Relaxed point defects in Y3Ga5O12 (Ia-3d)

Each is one defect in a periodic cell, named by the atoms that it adds and removes. Nearby atoms may have rearranged, and its site needn't be the most stable one. Unless it was free, the lattice is the bulk crystal's, which may come from another functional.

One interstitial C atom (CGa20O48Y12, charge +1, atomic moments summing to 0.8 μB), loosely relaxed in r2SCAN:
81
Lattice="6.1412 6.1412 -6.1412 6.1412 6.1412 6.1412 6.1412 -6.1412 -6.1412" pbc="T T T"
Ga 12.248 -0.024 -12.23
O 11.952 0.708 -10.435
Ga 9.281 2.99 -9.254
Ga 10.747 0.034 -9.226
O 13.528 2.36 -8.868
O 9.576 1.245 -8.473
Ga 12.316 3.029 -7.652
O 8.489 3.462 -7.407
O 7.994 -0.308 -6.812
O 6.868 -4.333 -6.525
O 12.943 4.368 -6.542
O 11.682 1.819 -6.366
Ga 9.2 -1.545 -6.176
Ga 9.214 4.662 -6.16
Y 15.339 4.654 -6.208
Y 9.209 1.546 -6.118
O 6.8 1.823 -5.78
O 10.467 -0.359 -5.485
O 14.11 6.518 -5.485
O 7.964 5.792 -5.38
O 14.739 2.885 -5.024
O 8.517 -2.707 -4.904
O 9.866 3.451 -4.937
Y 6.149 -3.091 -4.619
Ga 6.076 3.031 -4.58
Y 12.204 3.317 -4.629
O 6.465 -0.699 -4.302
O 11.923 5.577 -4.328
O 8.896 1.219 -3.787
C 13.337 1.355 -3.816
O 15.666 5.007 -3.778
O 9.534 7.372 -3.747
O 4.788 2.346 -3.393
O 7.329 3.704 -3.4
O 13.515 8.546 -3.396
Y 4.645 -0.024 -3.158
Ga 15.305 3.222 -3.15
Ga 9.205 -3.066 -3.076
Ga 7.688 0.008 -3.101
Y 10.757 -0.042 -3.06
Ga 9.194 3.057 -3.081
Y 7.67 6.114 -3.059
Ga 10.727 6.149 -3.052
Y 13.801 6.21 -3.084
O 11.049 2.373 -2.771
O 4.95 -2.442 -2.713
O 13.478 3.899 -2.74
O 8.885 -1.214 -2.411
O 9.538 4.902 -2.399
O 6.481 0.719 -1.9
O 5.77 5.424 -1.872
O 11.931 6.811 -1.83
Ga 12.297 3.053 -1.569
Y 6.114 3.04 -1.546
Y 12.192 9.146 -1.506
O 3.621 3.308 -1.273
O 9.892 8.867 -1.271
O 8.525 2.736 -1.25
O 4.309 -0.254 -0.714
O 10.45 0.356 -0.703
O 7.969 6.477 -0.664
O 11.604 4.274 -0.346
Ga 6.127 6.082 -0.069
Ga 6.155 0.067 -0.046
Ga 9.214 1.541 -0.037
Y 9.202 4.597 0.001
Ga 12.285 6.109 -0.018
Ga 9.206 7.699 -0.017
Y 3.071 1.531 0.146
O 5.444 1.879 0.331
O 6.826 4.273 0.275
O 11.531 10.417 0.405
O 10.432 6.483 0.666
O 9.939 2.684 1.203
Ga 6.161 3.092 1.532
O 6.738 6.31 1.999
O 8.979 4.797 2.368
O 4.897 3.739 2.705
O 8.256 7.446 3.097
Ga 8.019 5.502 3.794
O 6.316 5.322 4.403

One interstitial C atom (CGa20O48Y12, charge +3, atomic moments summing to 0.7 μB), loosely relaxed in r2SCAN:
81
Lattice="6.1412 6.1412 -6.1412 6.1412 6.1412 6.1412 6.1412 -6.1412 -6.1412" pbc="T T T"
O 11.943 0.71 -10.442
Ga 10.719 0.043 -9.256
Ga 15.323 3.116 -9.162
Ga 9.265 -2.862 -9.043
O 13.521 2.388 -8.832
O 9.547 1.256 -8.51
Ga 12.302 3.103 -7.656
O 8.52 3.64 -7.432
O 8.019 -0.342 -6.851
O 6.924 -4.334 -6.496
O 11.595 1.866 -6.448
O 13.048 4.318 -6.439
Ga 12.211 -0.027 -6.295
Y 15.409 4.675 -6.153
Ga 9.221 -1.503 -6.073
Y 9.179 1.57 -6.131
Ga 9.433 4.732 -6.099
Ga 6.164 6.138 -6.087
Ga 12.392 6.17 -6.109
O 6.818 1.838 -5.799
O 10.482 -0.293 -5.429
O 8.013 5.763 -5.364
O 14.161 6.508 -5.421
O 14.324 2.272 -5.015
O 9.774 3.352 -4.869
O 8.52 -2.669 -4.837
Y 6.164 -3.068 -4.602
Ga 6.117 3.059 -4.59
Y 11.991 3.323 -4.646
O 12.852 0.7 -4.352
O 6.507 -0.676 -4.333
O 11.939 5.524 -4.264
O 15.653 4.924 -3.795
O 8.868 1.192 -3.734
O 9.518 7.381 -3.619
O 4.772 2.406 -3.425
O 13.525 8.555 -3.377
Y 4.65 0.026 -3.284
O 7.31 3.678 -3.341
Ga 3.145 -3.112 -3.121
Y 10.778 -0.015 -3.05
Y 7.641 6.048 -3.092
Y 13.794 6.209 -3.06
Ga 7.67 -0.016 -3.044
Ga 9.159 3.004 -3.03
Ga 10.718 6.122 -3.013
O 11.082 2.333 -2.757
O 13.521 3.724 -2.83
O 4.944 -2.351 -2.728
O 9.552 4.847 -2.383
O 8.901 -1.195 -2.337
O 5.698 5.39 -1.896
O 6.385 0.61 -1.835
O 11.929 6.838 -1.821
Ga 12.329 3.014 -1.555
Y 6.11 3.01 -1.504
Y 12.24 9.181 -1.504
O 3.486 0.016 -1.345
O 8.485 2.678 -1.21
O 9.871 8.937 -1.165
O 3.696 3.331 -1.128
O 7.928 6.365 -0.777
O 10.463 0.331 -0.673
O 11.646 4.262 -0.371
Ga 9.235 7.524 -0.293
Ga 9.252 1.535 0.002
Y 9.182 4.532 -0.014
Ga 12.319 6.096 -0.038
Y 3.081 1.55 0.28
O 6.75 4.293 0.315
O 5.446 1.778 0.384
O 11.58 10.445 0.38
O 10.423 6.448 0.58
O 9.958 2.712 1.213
Ga 6.139 3.071 1.561
C 7.768 7.514 2
O 8.904 4.86 2.333
O 4.896 3.741 2.758
O 8.424 7.419 3.071
Ga 8.136 5.449 3.888
O 6.417 5.447 4.352

One interstitial N atom (Ga20NO48Y12, charge -3), loosely relaxed in r2SCAN:
81
Lattice="6.1412 6.1412 -6.1412 6.1412 6.1412 6.1412 6.1412 -6.1412 -6.1412" pbc="T T T"
O 12.031 0.553 -10.529
Ga 9.245 -3.012 -9.208
Ga 9.222 2.938 -9.175
Ga 10.734 0.407 -9.102
N 10.991 2.352 -8.958
O 13.671 2.248 -8.763
O 9.109 0.994 -8.238
Ga 12.25 3.032 -7.736
O 8.517 3.422 -7.365
O 7.846 -0.557 -6.835
O 6.864 -4.301 -6.495
O 13.019 4.219 -6.374
O 11.612 1.816 -6.326
Ga 9.254 4.577 -6.154
Ga 9.158 -1.575 -6.116
Ga 12.251 0.001 -6.141
Y 9.12 1.478 -6.091
Y 15.382 4.595 -6.107
O 6.819 1.907 -5.901
O 8.035 5.781 -5.497
O 14.114 6.453 -5.489
O 10.389 -0.372 -5.438
O 8.533 -2.77 -4.86
O 14.713 2.725 -4.891
O 9.852 3.359 -4.903
Ga 6.143 3.093 -4.653
Y 12.288 3.028 -4.606
Y 6.109 -3.069 -4.489
O 6.528 -0.343 -4.511
O 12.66 0.6 -4.265
O 11.888 5.394 -4.343
O 9.583 7.334 -3.808
O 8.84 1.156 -3.67
O 15.754 5.001 -3.734
O 4.919 2.432 -3.437
O 7.352 3.75 -3.435
O 13.512 8.536 -3.446
Y 10.724 -0.013 -3.073
Y 4.697 0.091 -3.147
Ga 9.175 3.014 -3.078
Y 13.783 6.006 -3.087
Y 7.641 6.146 -3.085
Ga 10.722 6.089 -3.113
Ga 7.559 -0.202 -2.995
Ga 9.227 9.163 -3.038
O 6.053 -1.569 -2.675
O 11.048 2.369 -2.723
O 13.506 3.701 -2.744
O 2.762 1.243 -2.392
O 9.524 4.887 -2.407
O 8.934 -1.271 -2.347
O 11.912 6.814 -1.896
O 6.531 0.831 -1.794
O 5.758 5.527 -1.839
Y 6.126 3.102 -1.554
Y 12.317 9.219 -1.576
Ga 12.272 3.062 -1.507
O 8.484 2.761 -1.269
O 3.755 3.394 -1.212
O 9.954 8.847 -1.211
O 4.324 -0.366 -0.714
O 10.441 0.338 -0.721
O 7.964 6.441 -0.659
O 11.514 4.28 -0.355
Ga 6.156 -0.063 -0.062
Ga 9.165 1.516 -0.085
Ga 12.23 6.146 -0.106
Ga 0.023 -0.007 -0.022
Y 3.081 1.511 0.002
Y 9.212 4.59 -0.007
Ga 9.166 7.676 -0.032
O 5.443 1.822 0.334
O 6.8 4.296 0.335
O 11.598 10.435 0.277
O 10.397 6.485 0.632
O 9.779 2.74 1.103
Ga 6.127 3.046 1.515
O 9.015 4.867 2.476
O 4.914 3.736 2.722
Ga 7.75 6.097 3.09
O 6.503 5.447 4.296

One interstitial N atom (Ga20NO48Y12, charge -1), loosely relaxed in r2SCAN:
81
Lattice="6.1412 6.1412 -6.1412 6.1412 6.1412 6.1412 6.1412 -6.1412 -6.1412" pbc="T T T"
O 11.944 0.68 -10.462
Ga 10.746 -0.026 -9.25
Ga 9.269 3.012 -9.22
O 13.529 2.378 -8.881
O 9.575 1.206 -8.53
Ga 12.325 3.052 -7.655
O 8.552 3.378 -7.381
O 7.967 -0.308 -6.835
O 6.827 -4.29 -6.489
O 12.968 4.34 -6.493
O 11.629 1.855 -6.438
Ga 9.176 -1.536 -6.174
Ga 9.196 4.614 -6.175
Ga 6.134 0.014 -6.132
Y 9.243 1.531 -6.104
Y 15.352 4.6 -6.149
O 6.823 1.846 -5.793
O 10.413 -0.351 -5.519
O 7.987 5.812 -5.468
O 14.134 6.492 -5.478
O 8.52 -2.727 -4.924
O 14.624 2.745 -4.919
O 9.856 3.446 -4.917
Y 6.15 -3.065 -4.608
Ga 6.11 3.062 -4.606
Y 12.171 3.267 -4.589
O 6.498 -0.663 -4.291
O 11.935 5.56 -4.299
O 8.901 1.235 -3.769
O 12.312 1.327 -3.776
O 15.676 4.902 -3.772
O 9.542 7.39 -3.783
O 4.879 2.373 -3.421
O 7.346 3.756 -3.423
O 13.527 8.528 -3.412
Y 10.818 -0.065 -3.117
Y 4.641 -0.007 -3.08
Ga 7.716 0.01 -3.075
Ga 15.297 3.036 -3.087
Ga 9.164 3.101 -3.061
Y 7.677 6.156 -3.088
Y 13.82 6.158 -3.063
Ga 10.722 6.183 -3.049
O 4.967 -2.438 -2.724
O 13.508 3.825 -2.714
O 10.901 2.647 -2.575
O 8.867 -1.249 -2.384
O 2.746 1.176 -2.378
O 9.504 4.97 -2.395
O 6.495 0.695 -1.858
O 5.793 5.441 -1.87
O 11.939 6.838 -1.833
Y 6.127 3.055 -1.552
Ga 12.282 3.103 -1.527
Y 12.284 9.201 -1.528
O 3.716 3.399 -1.255
O 8.471 2.721 -1.242
O 9.884 8.862 -1.22
O 8.004 6.476 -0.798
O 4.311 -0.345 -0.697
O 10.458 0.312 -0.71
O 11.622 4.335 -0.291
Ga 9.231 1.529 -0.065
Ga 6.157 6.106 -0.069
Ga 6.153 0.039 -0.019
Y 3.07 1.538 -0.014
Y 9.209 4.598 -0.011
Ga 9.154 7.667 0.011
O 6.87 4.207 0.248
O 5.439 1.849 0.323
O 11.573 10.434 0.353
O 10.419 6.492 0.685
O 9.928 2.688 1.191
Ga 6.168 3.078 1.517
N 6.693 6.31 1.729
O 9.033 4.805 2.412
O 4.919 3.706 2.73
Ga 3.073 3.07 3.068
Ga 7.786 5.951 3.146
O 6.534 5.373 4.375
Ga 6.144 6.141 6.131

One interstitial N atom (Ga20NO48Y12, charge +1, atomic moments summing to 1.6 μB), loosely relaxed in r2SCAN:
81
Lattice="6.1412 6.1412 -6.1412 6.1412 6.1412 6.1412 6.1412 -6.1412 -6.1412" pbc="T T T"
Ga 12.253 0.012 -12.253
O 11.934 0.716 -10.462
Ga 10.713 0.024 -9.28
Ga 9.224 3.059 -9.203
Ga 15.333 3.055 -9.215
O 13.509 2.366 -8.886
O 9.552 1.24 -8.512
Ga 12.296 3.061 -7.681
O 8.506 3.462 -7.375
O 7.94 -0.328 -6.854
O 6.835 -4.32 -6.504
O 11.63 1.834 -6.458
O 12.968 4.318 -6.496
Ga 12.17 -0.069 -6.377
Ga 9.151 -1.537 -6.175
Y 9.186 1.535 -6.136
Ga 9.227 4.607 -6.108
Y 15.34 4.609 -6.132
O 6.815 1.836 -5.812
O 10.394 -0.338 -5.549
O 7.982 5.818 -5.48
O 14.105 6.488 -5.454
O 8.512 -2.726 -4.914
O 14.718 2.78 -4.922
O 9.898 3.398 -4.904
Y 6.139 -3.07 -4.626
Ga 6.143 3.076 -4.618
Y 12.234 3.242 -4.621
O 12.355 0.394 -4.425
O 6.48 -0.691 -4.332
O 11.934 5.481 -4.294
O 8.865 1.208 -3.763
O 15.658 4.931 -3.768
O 9.55 7.364 -3.752
O 4.912 2.39 -3.428
O 7.392 3.739 -3.432
O 13.501 8.552 -3.404
Y 4.666 0 -3.099
Ga 7.656 -0.009 -3.093
Ga 3.086 3.087 -3.058
Ga 9.214 3.051 -3.071
Y 7.684 6.128 -3.114
Y 13.806 6.163 -3.065
Y 10.632 -0.052 -2.985
Ga 10.734 6.144 -3.05
O 11.07 2.34 -2.776
O 4.93 -2.399 -2.739
O 13.511 3.752 -2.742
O 8.827 -1.245 -2.375
O 9.546 4.899 -2.388
O 2.911 1.223 -2.217
O 5.785 5.408 -1.975
O 6.482 0.689 -1.856
O 11.928 6.84 -1.844
Y 6.141 3.035 -1.565
Ga 12.278 3.041 -1.554
Y 12.246 9.178 -1.53
O 8.528 2.728 -1.242
O 3.763 3.435 -1.236
O 9.877 8.871 -1.24
O 4.331 -0.374 -0.657
O 10.415 0.343 -0.676
O 7.934 6.477 -0.688
O 11.584 4.282 -0.364
Ga 6.144 0.02 -0.012
Ga 9.187 1.546 0.009
Y 9.186 4.609 -0.009
Ga 12.256 6.131 -0.023
Ga 9.184 7.675 -0.01
Y 3.133 1.56 0.051
O 5.47 1.851 0.339
O 6.791 4.305 0.283
O 11.586 10.451 0.341
O 10.414 6.466 0.667
O 9.874 2.743 1.231
Ga 6.136 3.103 1.531
N 7.204 7.192 2.139
O 8.891 4.901 2.449
O 4.886 3.767 2.73
Ga 7.928 5.982 3.546
O 6.417 5.458 4.326

One interstitial N atom (Ga20NO48Y12, charge +3), loosely relaxed in r2SCAN:
81
Lattice="6.1412 6.1412 -6.1412 6.1412 6.1412 6.1412 6.1412 -6.1412 -6.1412" pbc="T T T"
O 11.625 0.142 -10.2
N 11.138 1.258 -9.744
Ga 10.695 -1.317 -8.855
O 10.205 1.119 -8.937
O 13.46 2.353 -8.915
Ga 12.266 3.07 -7.673
O 8.642 3.339 -7.392
O 8.056 -0.178 -6.92
O 11.547 1.829 -6.504
O 12.94 4.321 -6.492
O 6.707 -4.312 -6.336
Ga 9.215 4.632 -6.159
Y 15.306 4.615 -6.174
Ga 9.157 -1.439 -6.108
Y 9.219 1.584 -5.957
O 6.849 1.887 -5.769
O 7.943 5.824 -5.471
O 14.101 6.536 -5.5
O 10.443 -0.32 -5.411
O 8.525 -2.688 -4.928
O 14.583 2.696 -4.947
O 9.906 3.484 -4.884
Y 6.185 -2.847 -4.588
Y 12.226 3.095 -4.614
Ga 6.224 3.151 -4.612
O 6.513 -0.601 -4.324
O 12.596 0.733 -4.3
O 11.945 5.491 -4.299
O 15.434 4.876 -3.815
O 9.525 7.384 -3.771
O 8.884 1.26 -3.725
O 7.447 3.78 -3.394
O 13.627 8.511 -3.374
O 4.915 2.872 -3.311
Ga 7.695 0.025 -3.055
Y 10.746 -0.016 -3.067
Ga 15.1 2.98 -3.131
Ga 10.747 6.186 -3.076
Y 13.743 6.159 -3.142
Y 4.628 0.031 -3.05
Ga 9.262 3.105 -3.049
Y 7.734 6.112 -2.997
O 4.915 -2.276 -2.725
O 11.031 2.358 -2.711
O 13.399 3.727 -2.693
O 8.864 -1.231 -2.399
O 2.74 1.263 -2.354
O 9.582 4.953 -2.357
O 6.468 0.721 -1.862
O 11.934 6.886 -1.851
O 5.944 5.337 -1.723
Ga 12.2 3.043 -1.477
Y 12.274 9.195 -1.527
Y 6.392 2.981 -1.409
O 3.708 3.645 -1.324
O 8.611 2.766 -1.215
O 9.873 8.894 -1.239
O 4.279 -0.281 -0.676
O 10.461 0.332 -0.65
O 7.989 6.484 -0.674
O 11.629 4.387 -0.341
Ga 6.12 0.01 -0.006
Y 3.066 1.576 0.039
Ga 9.25 1.556 0.019
Y 9.262 4.671 -0.002
Ga 12.292 6.23 -0.027
Ga 9.215 7.691 -0.018
Ga 6.161 6.138 0.056
O 11.624 10.462 0.305
O 5.443 1.871 0.358
O 6.911 4.288 0.436
O 10.485 6.588 0.741
O 9.888 2.813 1.231
Ga 6.178 3.057 1.586
O 8.903 5.035 2.354
O 4.93 3.723 2.759
Ga 9.194 3.291 3.029
Ga 7.672 6.208 3.026
Ga 3.073 3.071 3.069
O 6.531 5.432 4.239
Ga 6.179 6.089 5.999

One interstitial N atom (Ga20NO48Y12, charge -2, atomic moments summing to 0.8 μB), loosely relaxed in r2SCAN:
81
Lattice="6.1412 6.1412 -6.1412 6.1412 6.1412 6.1412 6.1412 -6.1412 -6.1412" pbc="T T T"
O 12.001 0.593 -10.518
Ga 9.241 -3.026 -9.203
Ga 10.748 0.252 -9.164
O 13.619 2.244 -8.792
N 10.885 2.402 -8.835
O 9.265 0.978 -8.295
Ga 12.272 3.026 -7.679
O 8.495 3.417 -7.376
O 7.898 -0.453 -6.839
O 6.851 -4.312 -6.493
O 13.017 4.235 -6.381
O 11.645 1.806 -6.314
Ga 9.235 4.578 -6.16
Ga 12.291 6.086 -6.19
Ga 9.156 -1.561 -6.124
Y 9.153 1.487 -6.109
Y 15.369 4.594 -6.118
O 6.822 1.904 -5.888
O 8.013 5.78 -5.489
O 14.118 6.464 -5.476
O 10.406 -0.377 -5.44
O 8.506 -2.76 -4.878
O 14.7 2.721 -4.883
O 9.863 3.37 -4.911
Y 12.294 3.035 -4.587
Ga 6.149 3.088 -4.643
Y 6.105 -3.097 -4.507
O 6.537 -0.379 -4.498
O 12.656 0.606 -4.258
O 11.912 5.41 -4.33
O 15.745 4.967 -3.76
O 9.575 7.342 -3.801
O 8.857 1.168 -3.695
O 4.924 2.428 -3.427
O 7.362 3.75 -3.429
O 13.507 8.518 -3.439
Y 10.728 -0.017 -3.079
Y 4.692 0.089 -3.145
Ga 9.186 3.019 -3.083
Y 13.794 6.04 -3.087
Y 7.666 6.131 -3.084
Ga 10.732 6.102 -3.11
Ga 15.296 9.17 -3.076
Ga 7.586 -0.165 -3.029
Ga 9.204 9.165 -3.046
O 5.925 -1.677 -2.729
O 11.051 2.371 -2.724
O 13.515 3.727 -2.724
O 8.903 -1.273 -2.364
O 2.76 1.242 -2.383
O 9.541 4.891 -2.403
O 11.922 6.82 -1.892
O 6.527 0.781 -1.807
O 5.787 5.511 -1.847
Y 6.139 3.086 -1.55
Y 12.291 9.219 -1.559
Ga 12.274 3.058 -1.508
O 8.495 2.754 -1.267
O 3.754 3.402 -1.212
O 9.924 8.852 -1.216
O 4.314 -0.366 -0.706
O 10.434 0.334 -0.716
O 7.976 6.44 -0.663
O 11.554 4.282 -0.34
Ga 9.173 1.522 -0.073
Ga 12.25 6.162 -0.093
Y 3.075 1.513 -0.003
Y 9.232 4.597 -0.027
Ga 6.128 6.128 0.012
Ga 9.173 7.676 -0.016
O 5.447 1.819 0.327
O 6.814 4.287 0.34
O 11.591 10.437 0.296
O 10.411 6.487 0.636
O 9.808 2.748 1.123
Ga 6.118 3.046 1.516
O 8.989 4.89 2.456
O 4.904 3.728 2.722
Ga 7.734 6.113 3.102
O 6.494 5.438 4.298
Ga 6.154 6.129 6.117

One interstitial N atom (Ga20NO48Y12, atomic moments summing to 0.7 μB), loosely relaxed in r2SCAN:
81
Lattice="6.1412 6.1412 -6.1412 6.1412 6.1412 6.1412 6.1412 -6.1412 -6.1412" pbc="T T T"
O 11.945 0.683 -10.457
Ga 10.736 -0.022 -9.261
Ga 9.269 3.006 -9.217
O 13.536 2.379 -8.88
O 9.57 1.206 -8.518
Ga 12.325 3.048 -7.662
O 8.534 3.404 -7.386
O 7.989 -0.314 -6.817
O 6.82 -4.3 -6.495
O 12.964 4.341 -6.497
O 11.64 1.851 -6.428
Ga 9.203 4.615 -6.165
Ga 9.214 -1.525 -6.149
Ga 6.139 0.003 -6.137
Y 9.227 1.537 -6.118
Y 15.343 4.594 -6.133
Ga 18.418 6.143 -6.137
O 6.824 1.844 -5.796
O 10.462 -0.334 -5.459
O 7.982 5.813 -5.48
O 14.12 6.487 -5.467
O 8.532 -2.72 -4.918
O 14.626 2.73 -4.927
O 9.856 3.436 -4.913
Y 6.15 -3.069 -4.612
Ga 6.112 3.065 -4.609
Y 12.162 3.296 -4.611
O 6.485 -0.682 -4.302
O 11.929 5.552 -4.303
O 8.874 1.229 -3.765
O 12.445 1.287 -3.826
O 15.664 4.902 -3.774
O 9.548 7.389 -3.775
O 4.875 2.378 -3.424
O 7.35 3.755 -3.423
O 13.518 8.531 -3.41
Y 4.643 -0.001 -3.088
Ga 7.681 0.002 -3.08
Ga 15.296 3.042 -3.089
Ga 9.163 3.092 -3.055
Y 7.684 6.149 -3.098
Y 13.816 6.157 -3.06
Y 10.711 0.013 -3.011
Ga 10.727 6.18 -3.047
O 4.962 -2.441 -2.723
O 13.48 3.801 -2.735
O 10.913 2.51 -2.619
O 8.867 -1.227 -2.383
O 2.744 1.174 -2.373
O 9.53 4.941 -2.4
O 6.485 0.701 -1.858
O 5.788 5.439 -1.889
O 11.944 6.833 -1.83
Y 6.123 3.056 -1.555
Ga 12.262 3.08 -1.537
Y 12.27 9.191 -1.53
O 3.718 3.41 -1.254
O 8.481 2.724 -1.233
O 9.893 8.873 -1.233
O 8.011 6.468 -0.782
O 4.309 -0.343 -0.696
O 10.438 0.317 -0.694
O 11.609 4.32 -0.317
Ga 6.143 6.102 -0.12
Ga 6.144 0.044 -0.021
Y 3.072 1.546 -0.011
Ga 9.208 1.53 -0.034
Y 9.219 4.593 -0.017
Ga 9.183 7.672 -0.009
O 5.435 1.853 0.322
O 6.844 4.232 0.266
O 11.58 10.441 0.345
O 10.425 6.486 0.679
O 9.924 2.69 1.203
Ga 6.151 3.075 1.522
N 6.829 6.396 1.682
O 9.025 4.805 2.411
O 4.919 3.763 2.727
Ga 3.078 3.075 3.064
Ga 7.819 5.907 3.229
O 6.47 5.405 4.337

One interstitial N atom (Ga20NO48Y12, charge +2, atomic moments summing to 0.8 μB), loosely relaxed in r2SCAN:
81
Lattice="6.1412 6.1412 -6.1412 6.1412 6.1412 6.1412 6.1412 -6.1412 -6.1412" pbc="T T T"
O 11.909 0.68 -10.471
Ga 10.687 -0.047 -9.308
Ga 9.25 3.022 -9.211
O 13.524 2.374 -8.881
O 9.519 1.178 -8.571
Ga 12.321 3.08 -7.684
O 8.506 3.434 -7.385
O 7.962 -0.337 -6.842
O 6.836 -4.3 -6.491
O 11.511 1.88 -6.543
Ga 12.151 -0.007 -6.355
O 13.054 4.267 -6.435
Y 15.395 4.694 -6.185
Ga 9.18 -1.5 -6.095
Y 9.156 1.549 -6.149
Ga 9.209 4.613 -6.143
O 6.79 1.84 -5.805
O 10.435 -0.295 -5.451
O 7.988 5.828 -5.494
O 14.13 6.488 -5.444
O 8.521 -2.716 -4.889
O 9.818 3.416 -4.893
O 14.331 2.161 -4.775
Y 6.14 -3.069 -4.619
Ga 6.104 3.083 -4.62
Y 12.038 3.267 -4.636
O 12.509 0.883 -4.5
O 6.492 -0.68 -4.319
O 11.915 5.499 -4.293
O 8.867 1.237 -3.766
O 15.629 4.802 -3.824
O 9.539 7.379 -3.707
O 4.848 2.403 -3.437
O 7.34 3.741 -3.417
O 13.506 8.538 -3.412
Ga 9.187 -3.058 -3.066
Y 4.687 -0.023 -3.067
Ga 7.682 0.01 -3.091
Y 10.711 -0.001 -3.078
Y 7.652 6.116 -3.123
Y 13.781 6.146 -3.073
Ga 9.161 3.062 -3.044
Ga 10.72 6.144 -3.036
Ga 3.083 3.081 -2.891
O 13.502 3.691 -2.788
O 4.951 -2.398 -2.74
O 11.024 2.373 -2.742
O 8.882 -1.208 -2.389
O 9.532 4.9 -2.382
O 2.913 1.223 -2.153
O 5.739 5.408 -1.946
O 6.499 0.684 -1.844
O 11.918 6.848 -1.83
Ga 12.267 3.049 -1.545
Y 6.132 3.064 -1.538
Y 12.288 9.192 -1.539
O 8.483 2.741 -1.215
O 3.783 3.464 -1.155
O 9.833 8.924 -1.154
O 7.908 6.445 -0.772
O 10.419 0.357 -0.706
O 4.371 -0.407 -0.649
O 11.592 4.295 -0.36
Ga 9.223 7.558 -0.168
Ga 6.174 0.024 -0.002
Ga 12.277 0.037 -0.001
Ga 9.193 1.558 0.001
Y 9.173 4.58 0.02
Ga 12.267 6.125 -0.011
Y 3.149 1.552 0.103
O 5.484 1.852 0.347
O 6.768 4.368 0.342
O 11.605 10.474 0.308
O 10.41 6.45 0.658
O 9.901 2.733 1.221
Ga 6.136 3.106 1.546
N 7.654 7.125 1.864
O 8.948 4.849 2.467
O 4.889 3.751 2.764
Ga 7.958 5.998 3.459
O 6.445 5.516 4.26

One interstitial F atom (FGa20O48Y12, charge -1), relaxed in r2SCAN:
81
Lattice="6.1412 6.1412 -6.1412 6.1412 6.1412 6.1412 6.1412 -6.1412 -6.1412" pbc="T T T"
O 11.965 0.374 -10.587
Ga 10.714 0.013 -9.224
Ga 9.226 3.067 -9.189
F 11.591 1.7 -8.862
O 13.654 2.561 -8.859
O 9.358 1.164 -8.511
Ga 12.269 3.1 -7.69
O 8.532 3.417 -7.371
O 7.943 -0.365 -6.818
O 6.816 -4.301 -6.463
O 12.976 4.327 -6.477
O 11.597 1.894 -6.395
Ga 9.207 -1.532 -6.173
Ga 12.26 0.03 -6.171
Y 9.187 1.533 -6.152
Ga 9.261 4.614 -6.166
Y 15.362 4.611 -6.165
O 6.825 1.824 -5.812
O 10.425 -0.327 -5.476
O 8.026 5.801 -5.513
O 14.128 6.492 -5.471
O 8.545 -2.723 -4.943
O 14.664 2.73 -4.938
O 9.887 3.419 -4.91
Ga 6.141 3.083 -4.633
Y 12.272 3.091 -4.608
Y 6.135 -3.102 -4.54
O 6.483 -0.688 -4.305
O 12.616 0.688 -4.313
O 11.915 5.465 -4.323
O 8.869 1.253 -3.767
O 15.661 4.902 -3.781
O 9.542 7.382 -3.785
O 4.909 2.411 -3.43
O 7.363 3.761 -3.423
O 13.502 8.548 -3.431
Y 4.602 0.024 -3.082
Ga 7.679 0.009 -3.084
Y 10.749 0.033 -3.087
Ga 9.199 3.093 -3.074
Ga 15.344 3.079 -3.096
Ga 10.714 6.146 -3.094
Y 13.781 6.113 -3.081
Y 7.619 6.179 -3.093
O 4.873 -2.178 -2.671
O 11.043 2.406 -2.731
O 13.495 3.745 -2.726
O 8.915 -1.174 -2.398
O 2.72 1.236 -2.411
O 9.517 4.931 -2.394
O 6.488 0.709 -1.86
O 11.92 6.805 -1.851
O 5.758 5.408 -1.834
Y 6.127 3.096 -1.554
Y 12.281 9.173 -1.564
Ga 12.272 3.068 -1.513
O 3.744 3.406 -1.258
O 9.927 8.874 -1.252
O 8.539 2.744 -1.217
O 4.318 -0.29 -0.683
O 10.444 0.344 -0.726
O 7.961 6.497 -0.716
O 11.57 4.286 -0.316
Ga 6.151 0.021 -0.02
Y 3.063 1.543 -0.007
Ga 9.236 1.536 0.001
Y 9.199 4.612 0.006
Ga 12.269 6.122 0.003
Ga 9.204 7.687 -0.042
O 11.593 10.374 0.248
O 5.468 1.868 0.32
O 6.831 4.328 0.321
O 10.425 6.487 0.665
O 9.922 2.708 1.265
Ga 6.157 3.095 1.51
O 8.859 4.91 2.347
O 4.924 3.78 2.704
Ga 3.121 3.119 3.042
Ga 7.679 6.14 3.033
O 6.486 5.446 4.26
Ga 6.168 6.084 6.067
